Relaxed structures from a DFT study of the reaction OH* + CF3COOH → O2CCF3* + H2O (surface group's replacement) on hydroxylated rutile SnO2(110), with 4.7 terminal OH and 4.7 bridging OH per nm²

They can include metastable forms and reference structures, such as a clean host or a free molecule. Learned potentials proposed many of the starting structures, and made any amorphous part.

A slab (C2F3H25O110Sn48), relaxed in r2SCAN+rVV10 with the first 90 atoms held:
188
Lattice="11.7086 0 0 4.0184 10.9974 0 0 0 32.5" pbc="T T F"
H 0.828 0.143 6.004
H 3.453 1.976 6.006
H 6.062 3.806 6
H 8.692 5.643 6.003
H 11.317 7.475 6.007
H 13.927 9.304 6.001
O 2.922 1.295 6.444
O 5.537 3.125 6.444
O 8.164 4.962 6.444
O 10.786 6.794 6.445
O 13.402 8.622 6.445
O 4.319 10.459 6.444
H 6.565 1.755 6.693
H 9.187 3.588 6.692
H 11.807 5.422 6.694
H 2.718 7.256 6.695
H 5.341 9.089 6.694
H 7.963 10.921 6.693
O 7.095 1.01 7.107
O 9.716 2.843 7.107
O 12.337 4.676 7.109
O 3.249 6.51 7.108
O 5.871 8.343 7.108
O 8.492 10.176 7.108
O 9.669 0.12 8.24
O 12.29 1.953 8.241
O 3.202 3.786 8.242
O 5.824 5.619 8.24
O 8.445 7.452 8.241
O 11.066 9.284 8.242
Sn 2.659 1.777 8.392
Sn 5.279 3.61 8.392
Sn 7.901 5.443 8.391
Sn 10.522 7.275 8.392
Sn 13.143 9.109 8.392
Sn 4.056 10.942 8.392
Sn 8.5 1.793 8.464
Sn 11.122 3.626 8.466
Sn 2.034 5.459 8.466
Sn 4.655 7.292 8.465
Sn 7.277 9.125 8.466
Sn 9.898 10.958 8.466
O 4.719 1.633 8.638
O 7.339 3.466 8.635
O 9.961 5.299 8.638
O 12.582 7.132 8.639
O 3.494 8.965 8.635
O 6.116 10.798 8.637
O 7.262 0.776 9.745
O 9.883 2.609 9.745
O 12.504 4.442 9.746
O 3.417 6.274 9.745
O 6.038 8.107 9.745
O 8.659 9.94 9.746
O 11.658 0.071 10.449
O 2.571 1.904 10.45
O 5.192 3.738 10.449
O 7.813 5.571 10.449
O 10.434 7.403 10.45
O 13.055 9.236 10.45
Sn 1.314 0.911 11.747
O 5.114 1.058 11.712
Sn 3.936 2.744 11.747
O 7.735 2.891 11.712
Sn 6.556 4.577 11.747
O 10.356 4.724 11.713
Sn 9.178 6.41 11.747
O 12.977 6.557 11.713
Sn 11.799 8.243 11.747
O 3.89 8.39 11.713
Sn 14.42 10.076 11.748
O 6.511 10.223 11.714
Sn 7.173 0.905 11.802
Sn 9.794 2.737 11.802
Sn 12.415 4.57 11.802
Sn 3.328 6.403 11.802
Sn 5.949 8.236 11.802
Sn 8.57 10.069 11.803
O 9.226 0.759 11.857
O 11.847 2.592 11.857
O 2.76 4.425 11.858
O 5.381 6.258 11.858
O 8.002 8.091 11.858
O 10.623 9.924 11.857
O 2.657 1.782 13.054
O 5.278 3.615 13.054
O 7.899 5.448 13.054
O 10.52 7.281 13.055
O 13.141 9.114 13.055
O 4.054 10.947 13.054
O 7.122 0.973 13.848
O 9.746 2.809 13.847
O 12.364 4.641 13.848
O 3.277 6.476 13.847
O 5.898 8.309 13.848
O 8.521 10.141 13.85
O 9.645 0.163 15.049
O 12.263 1.997 15.046
O 3.174 3.831 15.044
O 5.796 5.666 15.042
O 8.418 7.497 15.041
O 11.037 9.329 15.048
Sn 11.696 0.02 15.102
Sn 2.607 1.852 15.1
Sn 5.228 3.685 15.097
Sn 7.85 5.519 15.099
Sn 10.47 7.351 15.101
Sn 13.091 9.184 15.1
Sn 5.842 0.013 15.163
O 4.665 1.698 15.181
Sn 8.466 1.846 15.15
O 7.288 3.533 15.189
Sn 11.088 3.679 15.158
O 9.909 5.365 15.189
Sn 13.706 5.512 15.152
O 12.528 7.197 15.189
Sn 4.622 7.346 15.153
O 3.443 9.031 15.194
Sn 7.243 9.177 15.152
O 6.063 10.862 15.195
O 7.22 0.844 16.446
O 9.835 2.679 16.449
O 3.358 6.36 16.449
O 12.454 4.521 16.456
O 5.987 8.189 16.455
O 8.596 10.011 16.461
O 5.134 3.816 17.146
O 11.617 0.14 17.166
O 2.519 1.971 17.156
O 7.761 5.658 17.151
O 10.381 7.476 17.159
O 13.008 9.297 17.157
O 5.065 1.129 18.198
O 7.688 2.953 18.242
O 10.306 4.784 18.256
O 12.931 6.622 18.285
O 3.848 8.459 18.288
O 6.45 10.27 18.336
Sn 1.286 0.966 18.446
Sn 3.906 2.792 18.433
Sn 6.525 4.619 18.423
Sn 9.146 6.456 18.438
Sn 11.761 8.291 18.443
Sn 14.382 10.126 18.43
Sn 7.118 0.98 18.501
Sn 9.743 2.808 18.506
Sn 12.363 4.641 18.518
Sn 3.279 6.471 18.5
Sn 5.906 8.292 18.511
Sn 8.523 10.155 18.524
O 5.352 6.288 18.622
O 10.6 9.965 18.647
O 9.197 0.799 18.655
O 11.821 2.632 18.658
O 2.734 4.469 18.663
O 7.977 8.139 18.709
O 2.688 1.751 19.792
O 5.313 3.574 19.782
O 7.925 5.403 19.774
O 10.548 7.236 19.8
O 13.167 9.085 19.797
O 4.064 10.929 19.809
H 3.229 1.013 20.222
H 5.851 2.824 20.192
H 8.448 4.671 20.217
H 11.081 6.487 20.213
H 13.691 8.35 20.222
H 4.567 10.225 20.278
O 6.833 1.468 20.438
O 9.489 3.289 20.449
O 8.342 10.785 20.422
O 12.086 5.127 20.46
O 3.084 6.988 20.455
O 5.574 8.538 20.523
H 4.791 7.989 20.727
H 6.224 0.818 20.828
H 8.979 2.608 20.91
H 11.535 4.463 20.9
H 2.641 6.299 20.969
H 8.3 10.078 21.098
H 6.586 7.857 21.483
O 7.14 7.223 22.074
O 8.72 8.834 22.216
F 9.402 5.619 22.341
C 8.29 7.719 22.411
C 9.156 6.67 23.149
F 10.323 7.187 23.514
F 8.53 6.212 24.238

A slab (C2F3H25O110Sn48), relaxed in r2SCAN+rVV10 with the first 90 atoms held:
188
Lattice="11.7086 0 0 4.0184 10.9974 0 0 0 32.5" pbc="T T F"
H 0.828 0.143 6.004
H 3.453 1.976 6.006
H 6.062 3.806 6
H 8.692 5.643 6.003
H 11.317 7.475 6.007
H 13.927 9.304 6.001
O 2.922 1.295 6.444
O 5.537 3.125 6.444
O 8.164 4.962 6.444
O 10.786 6.794 6.445
O 13.402 8.622 6.445
O 4.319 10.459 6.444
H 6.565 1.755 6.693
H 9.187 3.588 6.692
H 11.807 5.422 6.694
H 2.718 7.256 6.695
H 5.341 9.089 6.694
H 7.963 10.921 6.693
O 7.095 1.01 7.107
O 9.716 2.843 7.107
O 12.337 4.676 7.109
O 3.249 6.51 7.108
O 5.871 8.343 7.108
O 8.492 10.176 7.108
O 9.669 0.12 8.24
O 12.29 1.953 8.241
O 3.202 3.786 8.242
O 5.824 5.619 8.24
O 8.445 7.452 8.241
O 11.066 9.284 8.242
Sn 2.659 1.777 8.392
Sn 5.279 3.61 8.392
Sn 7.901 5.443 8.391
Sn 10.522 7.275 8.392
Sn 13.143 9.109 8.392
Sn 4.056 10.942 8.392
Sn 8.5 1.793 8.464
Sn 11.122 3.626 8.466
Sn 2.034 5.459 8.466
Sn 4.655 7.292 8.465
Sn 7.277 9.125 8.466
Sn 9.898 10.958 8.466
O 4.719 1.633 8.638
O 7.339 3.466 8.635
O 9.961 5.299 8.638
O 12.582 7.132 8.639
O 3.494 8.965 8.635
O 6.116 10.798 8.637
O 7.262 0.776 9.745
O 9.883 2.609 9.745
O 12.504 4.442 9.746
O 3.417 6.274 9.745
O 6.038 8.107 9.745
O 8.659 9.94 9.746
O 11.658 0.071 10.449
O 2.571 1.904 10.45
O 5.192 3.738 10.449
O 7.813 5.571 10.449
O 10.434 7.403 10.45
O 13.055 9.236 10.45
Sn 1.314 0.911 11.747
O 5.114 1.058 11.712
Sn 3.936 2.744 11.747
O 7.735 2.891 11.712
Sn 6.556 4.577 11.747
O 10.356 4.724 11.713
Sn 9.178 6.41 11.747
O 12.977 6.557 11.713
Sn 11.799 8.243 11.747
O 3.89 8.39 11.713
Sn 14.42 10.076 11.748
O 6.511 10.223 11.714
Sn 7.173 0.905 11.802
Sn 9.794 2.737 11.802
Sn 12.415 4.57 11.802
Sn 3.328 6.403 11.802
Sn 5.949 8.236 11.802
Sn 8.57 10.069 11.803
O 9.226 0.759 11.857
O 11.847 2.592 11.857
O 2.76 4.425 11.858
O 5.381 6.258 11.858
O 8.002 8.091 11.858
O 10.623 9.924 11.857
O 2.657 1.782 13.054
O 5.278 3.615 13.054
O 7.899 5.448 13.054
O 10.52 7.281 13.055
O 13.141 9.114 13.055
O 4.054 10.947 13.054
O 7.123 0.973 13.848
O 9.747 2.808 13.849
O 12.364 4.639 13.85
O 3.276 6.472 13.846
O 5.899 8.308 13.845
O 8.523 10.141 13.849
O 9.645 0.164 15.049
O 12.264 1.996 15.049
O 3.174 3.829 15.048
O 5.796 5.664 15.045
O 8.417 7.496 15.043
O 11.038 9.329 15.047
Sn 11.696 0.019 15.101
Sn 2.608 1.851 15.102
Sn 5.228 3.684 15.099
Sn 7.85 5.517 15.099
Sn 4.62 7.344 15.148
Sn 10.47 7.35 15.099
Sn 7.245 9.177 15.148
Sn 13.092 9.184 15.098
Sn 5.844 0.013 15.163
O 4.665 1.697 15.187
Sn 8.467 1.846 15.153
O 7.288 3.532 15.187
Sn 11.088 3.679 15.162
O 9.909 5.364 15.187
Sn 13.705 5.509 15.156
O 12.529 7.197 15.188
O 3.443 9.03 15.187
O 6.064 10.862 15.195
O 3.363 6.352 16.446
O 5.983 8.193 16.446
O 7.213 0.853 16.45
O 9.833 2.68 16.453
O 12.453 4.518 16.461
O 8.595 10.015 16.459
O 11.62 0.138 17.164
O 2.522 1.968 17.164
O 5.141 3.807 17.152
O 7.764 5.645 17.155
O 10.383 7.474 17.152
O 13.012 9.302 17.151
O 5.058 1.117 18.243
O 7.687 2.952 18.257
O 10.306 4.784 18.258
O 12.936 6.619 18.274
O 3.841 8.454 18.265
O 6.458 10.273 18.344
Sn 1.283 0.961 18.447
Sn 3.908 2.79 18.438
Sn 6.527 4.62 18.431
Sn 9.149 6.457 18.434
Sn 11.77 8.288 18.431
Sn 14.383 10.126 18.43
Sn 7.12 0.977 18.509
Sn 9.744 2.808 18.511
Sn 12.362 4.643 18.528
Sn 3.28 6.467 18.497
Sn 5.896 8.295 18.495
Sn 8.531 10.135 18.523
O 5.355 6.29 18.622
O 10.61 9.963 18.627
O 9.2 0.8 18.657
O 11.822 2.629 18.665
O 2.737 4.464 18.665
O 7.964 8.128 18.666
O 2.689 1.744 19.805
O 5.313 3.574 19.789
O 7.935 5.408 19.791
O 10.539 7.266 19.78
O 13.17 9.082 19.791
O 4.068 10.917 19.806
H 5.848 2.83 20.207
H 8.472 4.663 20.21
H 13.696 8.346 20.215
H 3.205 1.02 20.252
H 11.045 6.545 20.254
H 4.572 10.194 20.254
O 6.839 1.454 20.449
O 9.484 3.314 20.449
O 3.081 6.994 20.446
O 12.105 5.133 20.463
O 5.533 8.586 20.497
O 8.388 10.654 20.464
H 4.796 7.989 20.734
H 6.252 0.792 20.848
H 8.971 2.646 20.925
H 11.557 4.478 20.919
H 2.648 6.303 20.966
H 8.267 9.892 21.05
H 6.728 8.168 21.38
F 5.835 6.065 21.807
O 7.669 8.099 21.781
C 8.053 6.927 22.251
O 9.188 6.625 22.487
F 7.319 4.681 22.566
C 6.906 5.946 22.615
F 6.495 6.207 23.866

A slab (C2F3H25O110Sn48), relaxed in r2SCAN+rVV10 with the first 90 atoms held:
188
Lattice="11.7086 0 0 4.0184 10.9974 0 0 0 32.5" pbc="T T F"
H 0.828 0.143 6.004
H 3.453 1.976 6.006
H 6.062 3.806 6
H 8.692 5.643 6.003
H 11.317 7.475 6.007
H 13.927 9.304 6.001
O 2.922 1.295 6.444
O 5.537 3.125 6.444
O 8.164 4.962 6.444
O 10.786 6.794 6.445
O 13.402 8.622 6.445
O 4.319 10.459 6.444
H 6.565 1.755 6.693
H 9.187 3.588 6.692
H 11.807 5.422 6.694
H 2.718 7.256 6.695
H 5.341 9.089 6.694
H 7.963 10.921 6.693
O 7.095 1.01 7.107
O 9.716 2.843 7.107
O 12.337 4.676 7.109
O 3.249 6.51 7.108
O 5.871 8.343 7.108
O 8.492 10.176 7.108
O 9.669 0.12 8.24
O 12.29 1.953 8.241
O 3.202 3.786 8.242
O 5.824 5.619 8.24
O 8.445 7.452 8.241
O 11.066 9.284 8.242
Sn 2.659 1.777 8.392
Sn 5.279 3.61 8.392
Sn 7.901 5.443 8.391
Sn 10.522 7.275 8.392
Sn 13.143 9.109 8.392
Sn 4.056 10.942 8.392
Sn 8.5 1.793 8.464
Sn 11.122 3.626 8.466
Sn 2.034 5.459 8.466
Sn 4.655 7.292 8.465
Sn 7.277 9.125 8.466
Sn 9.898 10.958 8.466
O 4.719 1.633 8.638
O 7.339 3.466 8.635
O 9.961 5.299 8.638
O 12.582 7.132 8.639
O 3.494 8.965 8.635
O 6.116 10.798 8.637
O 7.262 0.776 9.745
O 9.883 2.609 9.745
O 12.504 4.442 9.746
O 3.417 6.274 9.745
O 6.038 8.107 9.745
O 8.659 9.94 9.746
O 11.658 0.071 10.449
O 2.571 1.904 10.45
O 5.192 3.738 10.449
O 7.813 5.571 10.449
O 10.434 7.403 10.45
O 13.055 9.236 10.45
Sn 1.314 0.911 11.747
O 5.114 1.058 11.712
Sn 3.936 2.744 11.747
O 7.735 2.891 11.712
Sn 6.556 4.577 11.747
O 10.356 4.724 11.713
Sn 9.178 6.41 11.747
O 12.977 6.557 11.713
Sn 11.799 8.243 11.747
O 3.89 8.39 11.713
Sn 14.42 10.076 11.748
O 6.511 10.223 11.714
Sn 7.173 0.905 11.802
Sn 9.794 2.737 11.802
Sn 12.415 4.57 11.802
Sn 3.328 6.403 11.802
Sn 5.949 8.236 11.802
Sn 8.57 10.069 11.803
O 9.226 0.759 11.857
O 11.847 2.592 11.857
O 2.76 4.425 11.858
O 5.381 6.258 11.858
O 8.002 8.091 11.858
O 10.623 9.924 11.857
O 2.657 1.782 13.054
O 5.278 3.615 13.054
O 7.899 5.448 13.054
O 10.52 7.281 13.055
O 13.141 9.114 13.055
O 4.054 10.947 13.054
O 7.123 0.973 13.849
O 9.746 2.808 13.848
O 12.364 4.639 13.849
O 3.276 6.473 13.846
O 5.899 8.309 13.846
O 8.523 10.142 13.849
O 9.644 0.164 15.049
O 12.264 1.997 15.048
O 3.175 3.829 15.047
O 5.796 5.666 15.043
O 8.418 7.496 15.042
O 11.037 9.329 15.048
Sn 11.696 0.019 15.101
Sn 2.608 1.852 15.102
Sn 5.229 3.686 15.1
Sn 7.85 5.518 15.1
Sn 4.62 7.345 15.149
Sn 10.471 7.35 15.1
Sn 7.245 9.178 15.147
Sn 13.091 9.184 15.098
Sn 5.844 0.013 15.163
O 4.666 1.698 15.186
Sn 8.467 1.846 15.153
O 7.288 3.532 15.187
Sn 11.087 3.679 15.16
O 9.909 5.364 15.188
Sn 13.706 5.51 15.154
O 12.529 7.197 15.188
O 3.443 9.03 15.187
O 6.065 10.862 15.194
O 3.362 6.353 16.447
O 5.984 8.194 16.446
O 7.213 0.852 16.451
O 9.834 2.68 16.453
O 12.454 4.518 16.458
O 8.595 10.015 16.459
O 11.622 0.137 17.163
O 2.522 1.968 17.163
O 5.142 3.812 17.153
O 7.762 5.649 17.155
O 10.383 7.475 17.155
O 13.01 9.299 17.152
O 5.059 1.119 18.234
O 7.688 2.955 18.257
O 10.306 4.784 18.256
O 12.934 6.619 18.276
O 3.841 8.455 18.262
Sn 1.283 0.962 18.447
Sn 3.909 2.791 18.436
Sn 6.528 4.623 18.437
Sn 9.148 6.456 18.435
Sn 11.768 8.288 18.435
Sn 14.382 10.126 18.428
O 6.459 10.274 18.35
Sn 7.12 0.979 18.509
Sn 9.743 2.809 18.513
Sn 12.364 4.641 18.521
Sn 3.279 6.469 18.5
Sn 5.896 8.295 18.493
Sn 8.532 10.139 18.523
O 5.354 6.293 18.626
O 10.609 9.962 18.631
O 9.199 0.8 18.654
O 11.824 2.63 18.661
O 2.736 4.465 18.664
O 7.967 8.132 18.677
O 2.69 1.747 19.803
O 5.311 3.576 19.788
O 7.929 5.421 19.787
O 10.546 7.249 19.79
O 13.171 9.08 19.792
O 4.063 10.922 19.804
H 5.845 2.833 20.209
H 8.451 4.689 20.231
H 11.072 6.507 20.221
H 13.697 8.345 20.218
H 3.211 1.026 20.251
H 4.561 10.195 20.253
O 6.837 1.454 20.447
O 3.087 6.992 20.449
O 9.498 3.302 20.452
O 12.091 5.134 20.458
O 5.526 8.606 20.491
O 8.402 10.682 20.461
H 6.236 0.797 20.836
H 4.842 7.964 20.767
H 8.992 2.631 20.931
H 11.54 4.474 20.904
H 2.667 6.297 20.973
H 8.298 9.935 21.07
H 6.709 8.383 21.368
O 7.621 8.277 21.85
F 9.615 5.764 22.289
C 7.674 7.1 22.437
O 6.785 6.3 22.548
F 9.927 7.815 22.923
C 9.082 6.784 22.996
F 8.998 6.396 24.268

A slab (C2F3H25O110Sn48), relaxed in r2SCAN+rVV10 with the first 90 atoms held:
188
Lattice="11.7086 0 0 4.0184 10.9974 0 0 0 32.5" pbc="T T F"
H 0.828 0.143 6.003
H 3.453 1.976 6.006
H 6.062 3.806 6
H 8.692 5.643 6.003
H 11.317 7.475 6.007
H 13.927 9.304 6.001
O 2.922 1.295 6.444
O 5.537 3.125 6.444
O 8.164 4.962 6.444
O 10.786 6.794 6.445
O 13.402 8.622 6.445
O 4.319 10.459 6.444
H 6.565 1.755 6.693
H 9.187 3.588 6.692
H 11.807 5.422 6.694
H 2.718 7.256 6.695
H 5.341 9.089 6.694
H 7.963 10.921 6.693
O 7.095 1.01 7.107
O 9.716 2.843 7.107
O 12.337 4.676 7.109
O 3.249 6.51 7.108
O 5.871 8.343 7.108
O 8.492 10.176 7.108
O 9.669 0.12 8.24
O 12.29 1.953 8.241
O 3.202 3.786 8.242
O 5.824 5.618 8.24
O 8.445 7.452 8.241
O 11.066 9.284 8.242
Sn 2.659 1.777 8.392
Sn 5.279 3.61 8.392
Sn 7.901 5.443 8.391
Sn 10.522 7.275 8.392
Sn 13.143 9.109 8.392
Sn 4.056 10.942 8.392
Sn 8.5 1.793 8.464
Sn 11.122 3.626 8.466
Sn 2.034 5.459 8.466
Sn 4.655 7.292 8.465
Sn 7.277 9.125 8.466
Sn 9.898 10.958 8.466
O 4.719 1.633 8.638
O 7.339 3.466 8.635
O 9.961 5.299 8.638
O 12.582 7.132 8.638
O 3.494 8.965 8.635
O 6.116 10.798 8.637
O 7.262 0.776 9.745
O 9.883 2.609 9.745
O 12.504 4.442 9.746
O 3.417 6.274 9.746
O 6.038 8.107 9.745
O 8.659 9.94 9.746
O 11.658 0.071 10.449
O 5.192 3.738 10.449
O 7.813 5.57 10.449
O 2.571 1.904 10.45
O 10.434 7.403 10.45
O 13.056 9.236 10.45
Sn 1.314 0.911 11.747
O 5.114 1.058 11.712
Sn 3.936 2.744 11.747
O 7.735 2.891 11.712
Sn 6.556 4.577 11.747
O 10.356 4.724 11.713
Sn 9.178 6.41 11.747
O 12.977 6.557 11.713
Sn 11.799 8.243 11.747
O 3.89 8.39 11.713
Sn 14.42 10.076 11.748
O 6.511 10.223 11.714
Sn 7.173 0.904 11.802
Sn 9.794 2.737 11.802
Sn 12.415 4.57 11.802
Sn 3.328 6.403 11.802
Sn 5.949 8.236 11.802
Sn 8.57 10.069 11.802
O 9.226 0.759 11.857
O 11.847 2.592 11.857
O 2.76 4.425 11.858
O 5.381 6.258 11.858
O 8.002 8.091 11.858
O 10.623 9.924 11.857
O 2.657 1.782 13.054
O 5.278 3.615 13.054
O 7.899 5.448 13.054
O 10.52 7.28 13.054
O 13.141 9.114 13.054
O 4.054 10.947 13.054
O 7.122 0.973 13.847
O 9.746 2.809 13.847
O 12.364 4.64 13.848
O 3.278 6.476 13.847
O 5.899 8.309 13.848
O 8.522 10.141 13.85
O 9.645 0.163 15.048
O 12.263 1.997 15.045
O 3.174 3.831 15.044
O 5.796 5.665 15.042
O 8.418 7.497 15.04
O 11.037 9.328 15.048
Sn 11.696 0.02 15.102
Sn 2.608 1.852 15.1
Sn 5.228 3.685 15.098
Sn 7.85 5.519 15.099
Sn 10.47 7.351 15.101
Sn 13.091 9.184 15.1
Sn 5.842 0.013 15.163
O 4.666 1.698 15.181
Sn 8.467 1.846 15.151
O 7.288 3.532 15.188
Sn 11.088 3.679 15.158
O 9.909 5.364 15.189
Sn 13.707 5.511 15.152
O 12.528 7.197 15.189
Sn 4.622 7.345 15.153
O 3.444 9.031 15.193
Sn 7.243 9.177 15.152
O 6.064 10.862 15.195
O 7.22 0.843 16.446
O 9.835 2.678 16.449
O 3.359 6.359 16.448
O 12.454 4.521 16.456
O 5.988 8.189 16.455
O 8.596 10.011 16.461
O 5.135 3.816 17.147
O 11.618 0.14 17.166
O 2.519 1.971 17.156
O 7.761 5.657 17.152
O 10.381 7.476 17.159
O 13.009 9.297 17.157
O 5.065 1.129 18.199
O 7.689 2.952 18.243
O 10.306 4.783 18.256
O 12.932 6.622 18.284
O 3.848 8.458 18.287
O 6.451 10.27 18.336
Sn 1.286 0.965 18.445
Sn 3.907 2.791 18.433
Sn 6.526 4.618 18.423
Sn 9.147 6.455 18.438
Sn 11.762 8.291 18.443
Sn 14.382 10.126 18.43
Sn 7.118 0.979 18.502
Sn 9.744 2.807 18.506
Sn 12.364 4.641 18.518
Sn 3.279 6.47 18.5
Sn 5.906 8.291 18.511
Sn 8.524 10.154 18.524
O 5.352 6.288 18.622
O 10.601 9.964 18.645
O 9.198 0.798 18.655
O 11.822 2.632 18.657
O 2.735 4.468 18.662
O 7.977 8.138 18.707
O 2.689 1.75 19.792
O 5.314 3.574 19.782
O 7.926 5.403 19.775
O 10.549 7.235 19.798
O 13.168 9.085 19.796
O 4.064 10.929 19.809
H 3.228 1.013 20.224
H 5.851 2.824 20.193
H 8.449 4.671 20.217
H 11.082 6.487 20.214
H 13.691 8.349 20.222
H 4.566 10.225 20.277
O 6.833 1.466 20.439
O 9.49 3.289 20.449
O 8.344 10.779 20.424
O 12.09 5.127 20.459
O 3.084 6.989 20.455
O 5.572 8.538 20.523
H 4.787 7.988 20.725
H 6.224 0.816 20.827
H 8.982 2.608 20.912
H 11.541 4.464 20.902
H 2.641 6.301 20.97
H 8.307 10.067 21.095
H 6.574 7.855 21.486
O 7.119 7.221 22.086
O 8.726 8.807 22.197
F 9.427 5.628 22.323
C 8.278 7.703 22.412
C 9.134 6.65 23.155
F 10.279 7.174 23.575
F 8.48 6.147 24.206

A slab (C2F3H23O109Sn48), relaxed in r2SCAN+rVV10 with the first 90 atoms held:
185
Lattice="11.7086 0 0 4.0184 10.9974 0 0 0 32.5" pbc="T T F"
H 0.828 0.143 6.004
H 3.453 1.976 6.006
H 6.062 3.806 6
H 8.692 5.643 6.003
H 11.317 7.475 6.007
H 13.927 9.304 6.001
O 2.922 1.295 6.444
O 5.537 3.125 6.444
O 8.164 4.962 6.444
O 10.786 6.794 6.445
O 13.402 8.622 6.445
O 4.319 10.459 6.444
H 6.565 1.755 6.693
H 9.187 3.588 6.692
H 11.807 5.422 6.694
H 2.718 7.256 6.695
H 5.341 9.089 6.694
H 7.963 10.921 6.693
O 7.095 1.01 7.107
O 9.716 2.843 7.107
O 12.337 4.676 7.109
O 3.249 6.51 7.108
O 5.871 8.343 7.108
O 8.492 10.176 7.108
O 9.669 0.12 8.24
O 12.29 1.953 8.241
O 3.202 3.786 8.242
O 5.824 5.619 8.24
O 8.445 7.452 8.241
O 11.066 9.284 8.242
Sn 2.659 1.777 8.392
Sn 5.279 3.61 8.392
Sn 7.901 5.443 8.391
Sn 10.522 7.275 8.392
Sn 13.143 9.109 8.392
Sn 4.056 10.942 8.392
Sn 8.5 1.793 8.464
Sn 11.122 3.626 8.466
Sn 2.034 5.459 8.466
Sn 4.655 7.292 8.465
Sn 7.277 9.125 8.466
Sn 9.898 10.958 8.466
O 4.719 1.633 8.638
O 7.339 3.466 8.635
O 9.961 5.299 8.638
O 12.582 7.132 8.639
O 3.494 8.965 8.635
O 6.116 10.798 8.637
O 7.262 0.776 9.745
O 9.883 2.609 9.745
O 12.504 4.442 9.746
O 3.417 6.274 9.745
O 6.038 8.107 9.745
O 8.659 9.94 9.746
O 11.658 0.071 10.449
O 2.571 1.904 10.45
O 5.192 3.738 10.449
O 7.813 5.571 10.449
O 10.434 7.403 10.45
O 13.055 9.236 10.45
Sn 1.314 0.911 11.747
O 5.114 1.058 11.712
Sn 3.936 2.744 11.747
O 7.735 2.891 11.712
Sn 6.556 4.577 11.747
O 10.356 4.724 11.713
Sn 9.178 6.41 11.747
O 12.977 6.557 11.713
Sn 11.799 8.243 11.747
O 3.89 8.39 11.713
Sn 14.42 10.076 11.748
O 6.511 10.223 11.714
Sn 7.173 0.905 11.802
Sn 9.794 2.737 11.802
Sn 12.415 4.57 11.802
Sn 3.328 6.403 11.802
Sn 5.949 8.236 11.802
Sn 8.57 10.069 11.803
O 9.226 0.759 11.857
O 11.847 2.592 11.857
O 2.76 4.425 11.858
O 5.381 6.258 11.858
O 8.002 8.091 11.858
O 10.623 9.924 11.857
O 2.657 1.782 13.054
O 5.278 3.615 13.054
O 7.899 5.448 13.054
O 10.52 7.281 13.055
O 13.141 9.114 13.055
O 4.054 10.947 13.054
O 7.124 0.971 13.847
O 9.746 2.805 13.846
O 12.37 4.64 13.848
O 3.279 6.468 13.849
O 5.9 8.303 13.845
O 8.526 10.137 13.848
O 5.796 5.662 15.049
O 8.418 7.496 15.047
Sn 11.698 0.016 15.103
O 9.644 0.162 15.053
Sn 2.607 1.85 15.103
O 12.264 1.994 15.05
Sn 5.231 3.681 15.1
O 3.176 3.831 15.06
Sn 7.852 5.515 15.1
Sn 4.621 7.341 15.148
Sn 10.473 7.349 15.1
Sn 7.244 9.177 15.144
Sn 13.095 9.182 15.102
O 11.04 9.329 15.059
Sn 5.843 0.012 15.159
O 4.664 1.696 15.182
Sn 8.467 1.843 15.154
O 7.289 3.53 15.183
Sn 11.089 3.677 15.152
O 9.91 5.363 15.185
Sn 13.709 5.514 15.162
O 12.53 7.197 15.182
O 3.446 9.027 15.187
O 6.066 10.86 15.186
O 7.204 0.855 16.448
O 9.834 2.681 16.447
O 12.453 4.518 16.447
O 5.976 8.201 16.445
O 3.356 6.382 16.464
O 8.585 10.026 16.457
O 11.632 0.111 17.161
O 2.529 1.94 17.165
O 5.149 3.793 17.152
O 7.765 5.642 17.153
O 10.392 7.467 17.154
O 13.041 9.281 17.161
O 5.057 1.109 18.263
O 7.69 2.951 18.26
O 10.309 4.777 18.257
O 12.932 6.613 18.258
Sn 3.905 2.786 18.434
Sn 6.53 4.614 18.434
Sn 9.156 6.444 18.431
Sn 11.775 8.284 18.436
O 3.889 8.466 18.415
O 6.446 10.251 18.392
Sn 1.277 0.954 18.456
Sn 7.118 0.977 18.507
Sn 9.751 2.798 18.507
Sn 12.368 4.639 18.505
Sn 3.282 6.466 18.529
Sn 5.927 8.268 18.49
Sn 8.531 10.131 18.517
Sn 14.387 10.131 18.452
O 9.182 0.797 18.625
O 11.831 2.64 18.63
O 2.736 4.454 18.641
O 5.356 6.282 18.598
O 7.991 8.123 18.634
O 10.609 9.957 18.632
O 11.672 0.049 19.776
O 2.688 1.743 19.806
O 5.308 3.571 19.788
O 7.934 5.405 19.786
O 10.552 7.238 19.791
O 13.168 9.074 19.8
H 3.21 1.016 20.241
H 5.839 2.829 20.21
H 8.459 4.664 20.211
H 11.082 6.495 20.212
H 13.69 8.341 20.238
O 6.856 1.453 20.452
O 9.503 3.284 20.452
O 12.11 5.121 20.452
O 2.984 6.893 20.471
H 4.255 10.441 20.546
O 8.365 10.626 20.472
O 5.989 8.223 20.572
H 6.306 0.779 20.877
H 8.995 2.601 20.911
H 11.587 4.44 20.899
H 2.442 6.208 20.889
H 8.023 9.895 21.001
C 5.135 8.431 21.503
O 4.381 9.384 21.649
F 5.429 6.144 22.142
C 5.207 7.366 22.626
F 4.098 7.343 23.358
F 6.239 7.684 23.436
